Relaxed structures: Pnma TiSi(110) on Pm-3n Nb3Pt(100)

2 cells of TiSi(110) on 3 of Nb3Pt(100), with [001] along [010]; the film is strained by +4.0% and +3.4% in the plane and −1.4% along its normal. The learned potential PET-MAD placed the film on the substrate, for up to three pairs of terminations. DFT then relaxed up to 6 Å on each side of the interface, with the rest of the substrate held and the rest of the film rigid, and the same atoms of each slab alone.

The interface (45 Nb, 15 Pt, 32 Si and 32 Ti atoms), relaxed in r2SCAN+rVV10:
124
Lattice="5.1591 0 0 0 15.4773 0 0 0 38.4" pbc="T T F"
Nb 1.264 0.015 7.338
Nb 3.894 0.017 7.339
Nb 1.264 5.174 7.338
Nb 3.894 5.176 7.339
Nb 1.264 10.334 7.338
Nb 3.894 10.335 7.339
Pt 2.569 2.593 7.389
Pt 2.569 7.752 7.389
Pt 2.569 12.912 7.389
Nb 5.152 2.59 8.339
Nb 5.152 7.749 8.339
Nb 5.152 12.908 8.339
Pt 5.157 0.004 9.821
Nb 2.575 1.294 9.816
Nb 2.574 3.88 9.816
Pt 5.157 5.163 9.821
Nb 2.575 6.453 9.816
Nb 2.574 9.039 9.816
Pt 5.157 10.322 9.821
Nb 2.575 11.612 9.816
Nb 2.574 14.198 9.816
Nb 5.155 2.582 11.001
Nb 5.155 7.741 11.001
Nb 5.155 12.9 11.001
Nb 1.29 0 12.348
Nb 3.869 0 12.348
Pt 2.58 2.579 12.348
Nb 1.29 5.159 12.348
Nb 3.869 5.159 12.348
Pt 2.58 7.739 12.348
Nb 1.29 10.318 12.348
Nb 3.869 10.318 12.348
Pt 2.58 12.898 12.348
Nb 0.009 2.572 13.54
Nb 5.158 12.859 13.626
Nb 0.011 7.761 13.65
Nb 2.618 3.881 14.837
Nb 2.586 1.265 14.922
Pt 5.085 5.215 14.865
Nb 2.607 6.486 14.893
Pt 5.133 10.28 14.938
Nb 2.575 14.157 14.937
Pt 5.137 15.432 14.87
Nb 2.586 9.03 14.977
Nb 2.577 11.59 14.982
Nb 5.106 2.569 16.09
Nb 0.031 12.845 16.231
Nb 0.065 7.746 16.421
Nb 1.453 4.926 17.063
Nb 1.241 0.079 17.396
Pt 2.659 2.599 17.383
Pt 2.607 7.72 17.432
Pt 2.606 12.923 17.501
Nb 3.803 15.373 17.5
Nb 1.142 10.376 17.632
Nb 3.77 10.368 17.616
Nb 3.925 5.393 17.993
Nb 5.154 2.635 18.526
Nb 0.256 13.144 18.884
Si 4.702 8.225 19.133
Nb 1.058 6.115 19.292
Ti 2.372 1.194 19.748
Si 2.453 3.787 19.734
Ti 2.165 8.936 19.724
Si 5.016 0.277 19.8
Si 2.415 11.52 19.774
Ti 4.897 10.595 20.436
Ti 4.879 2.972 20.858
Ti 3.675 5.845 21.047
Ti 3.556 13.65 20.973
Si 0.924 12.77 21.366
Si 1.038 5.051 21.541
Si 3.648 8.375 21.63
Si 3.591 0.632 21.809
Ti 1.098 7.62 22.098
Ti 1.074 15.306 22.113
Ti 2.378 10.582 22.457
Ti 2.397 2.862 22.572
Si 5.062 9.804 22.927
Si 5.087 2 23.085
Si 2.457 13.099 23.226
Si 2.521 5.399 23.302
Ti 4.934 12.325 23.641
Ti 4.954 4.589 23.706
Ti 3.662 7.598 24.121
Ti 3.667 15.28 24.18
Si 0.984 6.804 24.522
Si 0.986 14.506 24.525
Si 3.561 10.131 24.79
Si 3.547 2.372 24.854
Ti 1.076 1.574 25.221
Ti 1.076 9.313 25.221
Ti 2.371 4.579 25.706
Ti 2.371 12.317 25.706
Si 5.05 3.802 26.101
Si 5.05 11.54 26.101
Si 2.463 7.104 26.384
Si 2.463 14.843 26.384
Ti 4.937 6.339 26.75
Ti 4.937 14.078 26.75
Ti 3.659 1.542 27.277
Ti 3.659 9.281 27.277
Si 1.006 0.773 27.666
Si 1.006 8.512 27.666
Si 3.532 4.089 27.892
Si 3.532 11.828 27.892
Ti 1.077 3.292 28.326
Ti 1.077 11.031 28.326
Ti 2.369 6.271 28.811
Ti 2.369 14.01 28.811
Si 5.021 5.504 29.141
Si 5.021 13.242 29.141
Si 2.433 1.028 29.673
Si 2.433 8.766 29.673
Ti 4.948 0.274 29.831
Ti 4.948 8.012 29.831
Ti 3.681 3.292 30.242
Ti 3.681 11.031 30.242
Si 0.982 2.492 30.858
Si 0.982 10.231 30.858
Ti 1.198 4.979 31.137
Si 3.785 5.81 31.13
Ti 1.198 12.717 31.137
Si 3.785 13.549 31.13

The strained slab of Pnma TiSi(110) alone (32 Si and 32 Ti atoms), relaxed in r2SCAN+rVV10:
64
Lattice="5.1591 0 0 0 15.4773 0 0 0 25.6" pbc="T T F"
Si 4.798 0.263 7.119
Ti 2.224 1.123 7.12
Si 4.798 8.002 7.119
Ti 2.223 8.862 7.12
Si 2.463 3.588 7.391
Si 2.463 11.326 7.391
Ti 4.908 2.77 8.001
Ti 4.908 10.508 8.001
Ti 3.655 5.809 8.412
Ti 3.654 13.548 8.411
Si 1.001 5.04 8.576
Si 1.001 12.779 8.576
Si 3.577 0.575 9.111
Si 3.577 8.314 9.111
Ti 1.077 7.545 9.41
Ti 1.077 15.284 9.41
Ti 2.349 2.77 9.935
Ti 2.349 10.509 9.935
Si 5.037 1.989 10.369
Si 5.037 9.728 10.369
Si 2.422 5.305 10.582
Si 2.422 13.044 10.582
Ti 4.915 4.543 10.982
Ti 4.915 12.282 10.982
Ti 3.648 7.488 11.499
Ti 3.648 15.227 11.499
Si 0.967 6.718 11.854
Si 0.967 14.456 11.854
Si 3.542 2.308 12.186
Si 3.542 10.046 12.186
Ti 1.068 1.507 12.555
Ti 1.068 9.245 12.555
Ti 2.362 4.511 13.04
Ti 2.362 12.25 13.04
Si 5.041 3.734 13.435
Si 5.041 11.473 13.435
Si 2.455 7.037 13.718
Si 2.455 14.775 13.718
Ti 4.929 6.271 14.084
Ti 4.929 14.01 14.084
Ti 3.651 1.475 14.611
Ti 3.651 9.213 14.611
Si 0.997 0.705 15
Si 0.997 8.444 15
Si 3.524 4.022 15.226
Si 3.524 11.76 15.226
Ti 1.069 3.225 15.66
Ti 1.069 10.963 15.66
Ti 2.36 6.204 16.145
Ti 2.36 13.942 16.145
Si 5.013 5.436 16.475
Si 5.013 13.175 16.475
Si 2.424 0.96 17.007
Si 2.424 8.699 17.007
Ti 4.939 0.206 17.165
Ti 4.939 7.945 17.165
Ti 3.672 3.224 17.576
Ti 3.672 10.963 17.576
Si 0.974 2.425 18.192
Si 0.974 10.163 18.192
Ti 1.189 4.911 18.471
Si 3.777 5.743 18.464
Ti 1.189 12.65 18.471
Si 3.777 13.481 18.464

The interface (45 Nb, 15 Pt, 32 Si and 32 Ti atoms), relaxed in r2SCAN+rVV10:
124
Lattice="5.1591 0 0 0 15.4773 0 0 0 38.4" pbc="T T F"
Nb 1.264 0.015 7.099
Nb 3.894 0.017 7.101
Nb 1.264 5.174 7.099
Nb 3.894 5.176 7.101
Nb 1.264 10.334 7.099
Nb 3.894 10.335 7.101
Pt 2.569 2.593 7.151
Pt 2.569 7.752 7.151
Pt 2.569 12.912 7.151
Nb 5.152 2.59 8.101
Nb 5.152 7.749 8.101
Nb 5.152 12.908 8.101
Pt 5.157 0.004 9.583
Nb 2.575 1.294 9.578
Nb 2.574 3.88 9.578
Pt 5.157 5.163 9.583
Nb 2.575 6.453 9.578
Nb 2.574 9.039 9.578
Pt 5.157 10.322 9.583
Nb 2.575 11.612 9.578
Nb 2.574 14.198 9.578
Nb 5.155 2.582 10.763
Nb 5.155 7.741 10.763
Nb 5.155 12.9 10.763
Nb 1.29 0 12.11
Nb 3.869 0 12.11
Pt 2.58 2.579 12.11
Nb 1.29 5.159 12.11
Nb 3.869 5.159 12.11
Pt 2.58 7.739 12.11
Nb 1.29 10.318 12.11
Nb 3.869 10.318 12.11
Pt 2.58 12.898 12.11
Nb 0.011 2.56 13.361
Nb 0.008 7.749 13.365
Nb 5.152 12.898 13.373
Nb 2.604 3.873 14.645
Nb 2.597 1.279 14.653
Pt 0.011 5.159 14.654
Nb 2.609 6.471 14.716
Nb 2.566 9.056 14.677
Pt 0.034 10.344 14.691
Nb 2.558 11.603 14.718
Nb 2.567 14.173 14.684
Pt 0.026 15.45 14.66
Nb 0.069 2.544 15.922
Nb 0.021 7.765 15.908
Nb 0.007 12.888 16.051
Pt 2.673 2.579 17.143
Nb 3.804 0.022 17.157
Nb 3.88 5.076 17.238
Nb 1.326 5.162 17.156
Pt 2.59 7.771 17.211
Nb 3.827 10.319 17.193
Pt 2.506 12.923 17.17
Nb 1.261 0.097 17.38
Nb 1.21 10.17 17.684
Nb 0.224 2.8 18.537
Nb 5.072 7.529 18.472
Nb 0.036 12.545 18.743
Si 2.699 11.733 19.302
Si 4.789 14.926 19.39
Si 0.206 5.246 19.461
Ti 2.563 6.557 19.633
Ti 2.308 14.298 19.707
Ti 3.735 9.49 19.962
Ti 3.445 1.589 20.072
Si 1.191 8.756 20.305
Si 1.037 1.015 20.381
Si 3.57 4.12 20.513
Ti 1.012 11.261 21.132
Ti 0.977 3.484 21.221
Ti 4.963 6.54 21.596
Ti 4.996 14.248 21.753
Si 2.289 5.656 21.98
Si 2.353 13.312 21.977
Si 4.857 9.066 22.225
Si 4.771 1.284 22.311
Ti 2.384 8.23 22.619
Ti 2.296 0.452 22.659
Ti 3.622 3.473 23.132
Ti 3.658 11.202 23.122
Si 1.169 10.419 23.54
Si 1.141 2.659 23.569
Si 3.749 6.015 23.822
Si 3.708 13.736 23.842
Ti 1.054 5.224 24.216
Ti 1.032 12.974 24.221
Ti 4.91 0.463 24.702
Ti 4.91 8.202 24.702
Si 2.235 7.425 25.096
Si 2.235 15.164 25.096
Si 4.815 3.026 25.384
Si 4.815 10.764 25.384
Ti 2.334 2.249 25.779
Ti 2.334 9.987 25.779
Ti 3.615 5.201 26.246
Ti 3.615 12.94 26.246
Si 1.149 4.418 26.649
Si 1.149 12.156 26.649
Si 3.747 7.736 26.917
Si 3.747 15.475 26.917
Ti 1.055 6.936 27.364
Ti 1.055 14.675 27.364
Ti 4.922 2.193 27.809
Ti 4.922 9.932 27.809
Si 2.278 1.414 28.16
Si 2.278 9.152 28.16
Si 4.806 4.761 28.495
Si 4.806 12.499 28.495
Ti 2.326 3.945 28.887
Ti 2.326 11.684 28.887
Ti 3.569 6.904 29.28
Ti 3.569 14.643 29.28
Si 1.023 6.125 29.937
Si 1.023 13.864 29.937
Ti 1.012 0.994 30.244
Si 3.641 1.59 30.195
Ti 1.012 8.733 30.244
Si 3.641 9.329 30.195
Ti 4.928 3.737 30.756
Ti 4.928 11.476 30.756
Si 2.297 3.131 31.355
Si 2.297 10.87 31.355

The strained slab of Pnma TiSi(110) alone (32 Si and 32 Ti atoms), relaxed in r2SCAN+rVV10:
64
Lattice="5.1591 0 0 0 15.4773 0 0 0 25.6" pbc="T T F"
Si 4.902 7.275 6.669
Si 4.901 15.013 6.669
Ti 2.417 6.639 7.266
Ti 2.415 14.377 7.266
Si 1.108 1.064 7.81
Ti 3.619 1.658 7.768
Si 1.109 8.803 7.81
Ti 3.619 9.397 7.768
Si 3.662 4.256 8.098
Si 3.662 11.995 8.098
Ti 1.051 3.474 8.736
Ti 1.052 11.213 8.736
Ti 4.954 6.433 9.121
Ti 4.955 14.171 9.122
Si 2.268 5.627 9.533
Si 2.269 13.365 9.534
Si 4.902 1.242 9.859
Si 4.902 8.981 9.859
Ti 2.398 0.464 10.203
Ti 2.399 8.203 10.203
Ti 3.664 3.452 10.674
Ti 3.664 11.191 10.674
Si 1.197 2.652 11.118
Si 1.198 10.391 11.118
Si 3.761 5.986 11.374
Si 3.761 13.725 11.374
Ti 1.075 5.201 11.781
Ti 1.075 12.94 11.781
Ti 4.948 0.431 12.261
Ti 4.948 8.17 12.261
Si 2.273 7.393 12.655
Si 2.273 15.132 12.655
Si 4.853 2.994 12.944
Si 4.853 10.732 12.944
Ti 2.372 2.217 13.338
Ti 2.372 9.956 13.338
Ti 3.653 5.169 13.806
Ti 3.653 12.908 13.806
Si 1.187 4.386 14.209
Si 1.187 12.124 14.209
Si 3.785 7.705 14.476
Si 3.785 15.443 14.476
Ti 1.093 6.905 14.923
Ti 1.093 14.643 14.923
Ti 4.96 2.162 15.368
Ti 4.96 9.9 15.368
Si 2.316 1.382 15.719
Si 2.316 9.121 15.719
Si 4.844 4.729 16.054
Si 4.844 12.467 16.054
Ti 2.364 3.913 16.446
Ti 2.364 11.652 16.446
Ti 3.607 6.872 16.84
Ti 3.607 14.611 16.84
Si 1.061 6.094 17.497
Si 1.061 13.832 17.497
Ti 1.05 0.962 17.804
Si 3.679 1.558 17.755
Ti 1.05 8.701 17.804
Si 3.679 9.297 17.755
Ti 4.966 3.705 18.316
Ti 4.966 11.444 18.316
Si 2.335 3.099 18.914
Si 2.335 10.838 18.914

The interface (45 Nb, 15 Pt, 32 Si and 32 Ti atoms), relaxed in r2SCAN+rVV10:
124
Lattice="5.1591 0 0 0 15.4773 0 0 0 38.4" pbc="T T F"
Nb 5.145 2.563 6.854
Nb 5.145 7.723 6.854
Nb 5.145 12.882 6.854
Pt 5.155 5.148 7.952
Pt 5.155 10.307 7.952
Pt 5.155 15.466 7.952
Nb 2.571 1.307 8.062
Nb 2.576 3.851 8.056
Nb 2.571 6.466 8.062
Nb 2.576 9.01 8.056
Nb 2.571 11.625 8.062
Nb 2.576 14.169 8.056
Nb 0.001 2.571 9.28
Nb 0.001 7.73 9.28
Nb 0.001 12.889 9.28
Nb 1.292 5.154 10.518
Nb 3.872 5.157 10.522
Nb 1.292 10.313 10.518
Nb 3.872 10.316 10.522
Nb 1.292 15.472 10.518
Nb 3.872 15.475 10.522
Pt 2.583 2.578 10.575
Pt 2.583 7.737 10.575
Pt 2.583 12.896 10.575
Nb 0.005 2.58 11.87
Nb 0.005 7.739 11.87
Nb 0.005 12.898 11.87
Pt 0 0 13.119
Nb 2.58 1.29 13.119
Nb 2.58 3.869 13.119
Pt 0 5.159 13.119
Nb 2.58 6.449 13.119
Nb 2.58 9.028 13.119
Pt 0 10.318 13.119
Nb 2.58 11.608 13.119
Nb 2.58 14.188 13.119
Nb 5.13 7.727 14.448
Nb 5.152 2.571 14.492
Nb 5.12 12.876 14.474
Pt 2.557 2.652 15.582
Nb 1.251 15.395 15.621
Nb 3.873 15.38 15.594
Nb 1.37 5.189 15.75
Pt 2.563 7.705 15.701
Nb 1.206 10.284 15.707
Nb 3.783 10.317 15.654
Pt 2.508 12.882 15.748
Nb 3.95 5.115 15.767
Nb 5.054 7.782 17.046
Nb 5.027 12.914 17.13
Nb 5.101 2.564 17.26
Nb 2.531 1.079 17.659
Pt 4.882 10.407 18.108
Pt 0.293 5.168 18.221
Nb 2.248 9.142 18.179
Pt 5.068 15.343 18.156
Nb 2.642 3.715 18.331
Nb 2.366 11.758 18.324
Nb 3.046 6.381 18.454
Nb 2.431 14.165 18.768
Si 1.001 1.648 19.534
Si 0.912 7.304 19.466
Ti 3.995 8.716 20.049
Ti 3.659 1.147 20.073
Ti 4.792 11.618 20.347
Ti 4.824 3.699 20.402
Si 4.992 14.191 20.476
Si 2.302 10.595 20.628
Si 2.346 3.146 20.837
Si 4.59 6.2 20.88
Ti 2.063 5.647 21.318
Ti 2.306 13.166 21.36
Ti 1.037 0.749 21.918
Ti 0.929 8.4 21.894
Si 3.536 15.354 22.227
Si 3.417 7.697 22.315
Si 0.879 10.989 22.505
Si 0.812 3.297 22.615
Ti 3.554 10.249 22.917
Ti 3.55 2.488 22.989
Ti 4.867 13.219 23.287
Ti 4.789 5.499 23.409
Si 2.322 4.726 23.794
Si 2.361 12.424 23.792
Si 4.936 0.267 24.095
Si 4.913 8.017 24.122
Ti 2.21 7.245 24.508
Ti 2.259 14.967 24.472
Ti 0.947 2.472 24.97
Ti 0.947 10.211 24.97
Si 3.431 1.696 25.364
Si 3.431 9.434 25.364
Si 0.852 5.035 25.653
Si 0.852 12.773 25.653
Ti 3.53 4.258 26.047
Ti 3.53 11.997 26.047
Ti 4.811 7.21 26.514
Ti 4.811 14.949 26.514
Si 2.345 6.427 26.918
Si 2.345 14.165 26.918
Si 4.943 2.007 27.185
Si 4.943 9.745 27.185
Ti 2.251 1.207 27.632
Ti 2.251 8.945 27.632
Ti 0.959 4.203 28.077
Ti 0.959 11.941 28.077
Si 3.474 3.423 28.428
Si 3.474 11.162 28.428
Si 0.843 6.77 28.763
Si 0.843 14.508 28.763
Ti 3.522 5.954 29.155
Ti 3.522 13.693 29.155
Ti 4.765 1.174 29.548
Ti 4.765 8.913 29.548
Si 2.219 0.396 30.206
Si 2.219 8.134 30.206
Ti 2.208 3.003 30.513
Si 4.837 3.599 30.464
Ti 2.208 10.742 30.513
Si 4.837 11.338 30.464
Ti 0.965 5.746 31.024
Ti 0.965 13.485 31.024
Si 3.493 5.14 31.623
Si 3.493 12.879 31.623
